Relaxed structures from a DFT study of the aqueous equilibrium [Au(H2O)4]³⁺ + C2H3N3 ⇌ [Au(C2H3N3)(H2O)3]³⁺ + H2O; ligand, in any protonation state: 1,2,4-triazole

They can include metastable forms and fragments. Learned potentials proposed many of the starting structures.

A dissolved species (1 Au, 2 C, 9 H, 3 N and 3 O atoms, charge +3, singlet), relaxed in B3LYP-D4 in a continuum of water:
18
pbc="F F F"
Au 1.1 0.414 0.406
C -2.742 0.093 -0.975
N -2.366 -1.175 -1.215
C -1.084 -1.329 -0.822
N -0.672 -0.172 -0.344
N -1.702 0.697 -0.443
H -3.715 0.542 -1.178
H -0.494 -2.242 -0.889
O 2.884 1.066 1.107
O 1.87 -1.491 0.153
O 0.307 2.187 0.528
H 1.978 -1.965 1.002
H 0.373 2.465 1.462
H 3.158 0.607 1.928
H -1.567 1.671 -0.12
H 2.749 -1.486 -0.277
H 2.878 2.026 1.308
H -2.956 -1.906 -1.631

A dissolved species (1 Au, 2 C, 9 H, 3 N and 3 O atoms, charge +3, singlet), relaxed in B3LYP-D4 in a continuum of water:
18
pbc="F F F"
Au -0.243 1.115 0.146
C 1.547 -2.465 0.151
N 0.435 -2.864 -0.531
C -0.365 -1.798 -0.667
N 0.264 -0.792 -0.075
N 1.452 -1.191 0.437
H 2.378 -3.118 0.412
H -1.334 -1.768 -1.163
O 1.546 1.379 1.02
O -0.677 3.076 0.477
O -1.996 0.777 -0.791
H -2.116 1.362 -1.57
H -0.167 3.671 -0.113
H 1.96 0.467 1.083
H 0.238 -3.807 -0.879
H -2.764 0.928 -0.197
H -1.624 3.285 0.335
H 1.466 1.744 1.928

A dissolved species (1 Au, 2 C, 9 H, 3 N and 3 O atoms, charge +3, singlet), relaxed in B3LYP-D4 in a continuum of water:
18
pbc="F F F"
Au 1.088 0.331 0.506
C -2.874 -0.002 -0.473
N -2.414 -0.974 -1.278
C -1.075 -1.062 -1.128
N -0.712 -0.158 -0.242
N -1.829 0.49 0.156
H -3.909 0.323 -0.357
H -0.413 -1.757 -1.645
O 2.856 0.808 1.366
O 1.999 -1.026 -0.767
O 0.143 1.647 1.584
H 2.568 -1.668 -0.297
H 0.315 1.425 2.519
H 2.83 1.683 1.807
H -1.749 1.238 0.865
H 2.568 -0.584 -1.429
H 3.593 0.838 0.72
H -2.985 -1.553 -1.906

A dissolved species (1 Au, 2 C, 9 H, 3 N and 3 O atoms, charge +3, singlet), relaxed in B3LYP-D4 in a continuum of water:
18
pbc="F F F"
Au 0.853 -0.209 -0.934
C -2.111 0.572 1.818
N -1.681 -0.599 2.314
C -0.668 -1.049 1.544
N -0.471 -0.17 0.583
N -1.369 0.828 0.762
H -2.917 1.197 2.205
H -0.11 -1.974 1.686
O 0.082 1.607 -1.588
O 1.471 -1.941 -0.312
O 2.151 -0.302 -2.484
H 2.305 -1.77 0.167
H -0.273 1.566 -2.499
H 2.767 0.46 -2.512
H -1.407 1.635 0.125
H 0.74 2.331 -1.573
H 2.703 -1.111 -2.446
H -2.061 -1.073 3.143

A dissolved species with 12 outer waters (1 Au, 2 C, 33 H, 3 N and 15 O atoms, charge +3, singlet), relaxed in B3LYP-D4 in a continuum of water:
54
pbc="F F F"
Au 1.005 0.412 -1
C -2.536 0.035 -3.074
N -2.519 -1.18 -2.497
C -1.398 -1.261 -1.753
N -0.739 -0.125 -1.871
N -1.452 0.678 -2.696
H -3.305 0.426 -3.738
H -1.096 -2.104 -1.127
O 2.765 0.873 -0.181
O 1.823 -1.33 -1.654
O 0.14 2.09 -0.443
H 1.979 -1.948 -0.82
H 0.513 2.391 0.424
H 2.896 0.32 0.679
H -1.124 1.713 -2.89
H 2.726 -1.144 -2.079
H 2.898 1.871 0.062
H -3.262 -1.949 -2.608
O 2.953 -0.553 1.93
H 3.777 -0.507 2.439
H 2.229 -0.199 2.519
O -0.513 3.085 -2.893
H -0.193 3.084 -1.96
H -1.182 3.786 -2.947
O 4.153 -0.874 -2.727
H 4.126 -0.82 -3.696
H 4.494 -0.012 -2.437
O -2.346 1.289 0.463
H -1.504 1.691 0.143
H -2.797 1.993 0.952
O 2.091 -2.729 0.418
H 2.431 -2.068 1.064
H 1.135 -2.863 0.653
O 3.187 3.261 0.565
H 3.047 3.93 -0.124
H 2.421 3.35 1.185
O -4.375 -3.048 -2.807
H -4.028 -3.874 -3.18
H -4.805 -3.308 -1.975
O 0.863 0.501 3.223
H 0.793 0.43 4.187
H 0.045 0.064 2.851
O -1.291 -0.64 2.099
H -1.722 0.041 1.523
H -1.954 -0.872 2.792
O -3.041 -1.385 4.09
H -3.861 -1.784 3.759
H -3.339 -0.649 4.648
O -0.567 -2.929 0.813
H -0.862 -2.111 1.292
H -0.907 -3.671 1.335
O 0.953 2.939 2.033
H 0.912 2.106 2.571
H 0.367 3.577 2.466

A dissolved species with 12 outer waters (1 Au, 2 C, 33 H, 3 N and 15 O atoms, charge +3, singlet), relaxed in B3LYP-D4 in a continuum of water:
54
pbc="F F F"
Au 0.581 -0.061 0.694
C 1.235 -4.042 0.575
N 1.628 -3.782 -0.702
C 1.484 -2.462 -0.886
N 1.021 -1.958 0.248
N 0.86 -2.936 1.173
H 1.235 -5.033 1.026
H 1.705 -1.908 -1.796
O 2.323 0.059 1.678
O 0.147 1.817 1.25
O -1.164 -0.306 -0.255
H -1.455 0.534 -0.806
H 0.714 2.49 0.729
H 2.074 0.099 2.683
H 1.982 -4.479 -1.415
H -1.859 -0.508 0.473
H -0.849 2.102 1.124
H 2.876 0.893 1.401
O 1.589 3.429 -0.15
H 1.476 4.375 0.031
H 1.24 3.269 -1.07
O 0.656 0.498 -3.811
H 1.012 -0.222 -3.267
H -0.303 0.301 -3.903
O -0.534 -1.746 3.42
H -1.3 -1.401 2.914
H -0.059 -2.311 2.773
O 3.693 2.037 0.881
H 4.103 2.544 1.6
H 3.032 2.645 0.468
O 1.495 -0.06 4.078
H 0.686 -0.616 3.904
H 1.164 0.784 4.424
O -2.149 0.242 -4.003
H -2.561 -0.635 -3.954
H -2.519 0.65 -4.803
O 2.533 -5.617 -2.488
H 1.96 -5.725 -3.264
H 3.409 -5.411 -2.853
O -2.686 -0.888 1.726
H -3.207 -0.123 2.078
H -3.323 -1.605 1.58
O -3.948 1.345 2.636
H -3.834 1.541 3.58
H -4.9 1.442 2.468
O -1.905 1.658 -1.656
H -2.168 1.213 -2.496
H -1.108 2.191 -1.901
O -2.212 2.663 0.936
H -2.437 2.392 0.024
H -2.867 2.223 1.526
O 0.431 2.84 -2.484
H 0.359 3.546 -3.145
H 0.641 2.01 -2.991
